Relaxed crystal structures

CaLuNi2P2 (P63/mmc), relaxed in r2SCAN:
{"group": "P6_3/mmc", "cell": {"a": 3.83, "c": 15.898}, "sites": [["Ca", "2a", 0, 0, 0], ["Lu", "2b", 0, 0, 0.25], ["Ni", "4f", "1/3", "2/3", 0.1358], ["P", "4f", "1/3", "2/3", 0.6289]]}

CaNi2P2 (I4/mmm), relaxed in r2SCAN:
{"group": "I4/mmm", "cell": {"a": 3.891, "c": 9.311}, "sites": [["Ca", "2a", 0, 0, 0], ["Ni", "4d", 0, 0.5, 0.25], ["P", "4e", 0, 0, 0.3751]]}

CaPtP (P-6m2), relaxed in r2SCAN:
{"group": "P-6m2", "cell": {"a": 4.039, "c": 4.229}, "sites": [["Ca", "1a", 0, 0, 0], ["Pt", "1d", "1/3", "2/3", 0.5], ["P", "1f", "2/3", "1/3", 0.5]]}

CaPdP (P-6m2), relaxed in r2SCAN:
{"group": "P-6m2", "cell": {"a": 4.072, "c": 4.146}, "sites": [["Ca", "1a", 0, 0, 0], ["Pd", "1d", "1/3", "2/3", 0.5], ["P", "1f", "2/3", "1/3", 0.5]]}

CaPdP (P63/mmc), relaxed in r2SCAN:
{"group": "P6_3/mmc", "cell": {"a": 4.068, "c": 8.317}, "sites": [["Ca", "2a", 0, 0, 0], ["Pd", "2c", "1/3", "2/3", 0.25], ["P", "2d", "1/3", "2/3", 0.75]]}

Ca3Pd2PtP3 (P-62m), relaxed in r2SCAN:
{"group": "P-62m", "cell": {"a": 7.03, "c": 4.18}, "sites": [["Ca", "3f", 0.6673, 0, 0], ["Pt", "1b", 0, 0, 0.5], ["Pd", "2d", "1/3", "2/3", 0.5], ["P", "3g", 0.3318, 0, 0.5]]}

CaPdP (P-6m2), relaxed in PBEsol:
{"group": "P-6m2", "cell": {"a": 4.049, "c": 4.085}, "sites": [["Ca", "1a", 0, 0, 0], ["Pd", "1d", "1/3", "2/3", 0.5], ["P", "1f", "2/3", "1/3", 0.5]]}

CaPt3P (P4/nmm), relaxed in PBEsol:
{"group": "P4/nmm", "origin": 1, "cell": {"a": 5.652, "c": 5.405}, "sites": [["Ca", "2a", 0, 0, 0], ["Pt", "4e", 0.25, 0.25, 0.5], ["Pt", "2c", 0, 0.5, 0.1414], ["P", "2c", 0, 0.5, 0.7349]]}

CaP (Fm-3m), relaxed in PBEsol:
{"group": "Fm-3m", "cell": {"a": 5.764}, "sites": [["Ca", "4a", 0, 0, 0], ["P", "4b", 0.5, 0.5, 0.5]]}

SrCaPd2P2 (P-6m2), relaxed in r2SCAN:
{"group": "P-6m2", "cell": {"a": 4.113, "c": 8.558}, "sites": [["Ca", "1a", 0, 0, 0], ["Sr", "1b", 0, 0, 0.5], ["Pd", "2h", "1/3", "2/3", 0.2369], ["P", "2i", "2/3", "1/3", 0.2408]]}

CaRh2P2 (I4/mmm), relaxed in PBEsol:
{"group": "I4/mmm", "cell": {"a": 3.983, "c": 9.632}, "sites": [["Ca", "2a", 0, 0, 0], ["Rh", "4d", 0, 0.5, 0.25], ["P", "4e", 0, 0, 0.3841]]}

Sr2CaPd3P3 (P-62m), relaxed in r2SCAN:
{"group": "P-62m", "cell": {"a": 7.137, "c": 4.356}, "sites": [["Ca", "1a", 0, 0, 0], ["Sr", "2c", "1/3", "2/3", 0], ["Pd", "3g", 0.3315, 0, 0.5], ["P", "3g", 0.6699, 0, 0.5]]}
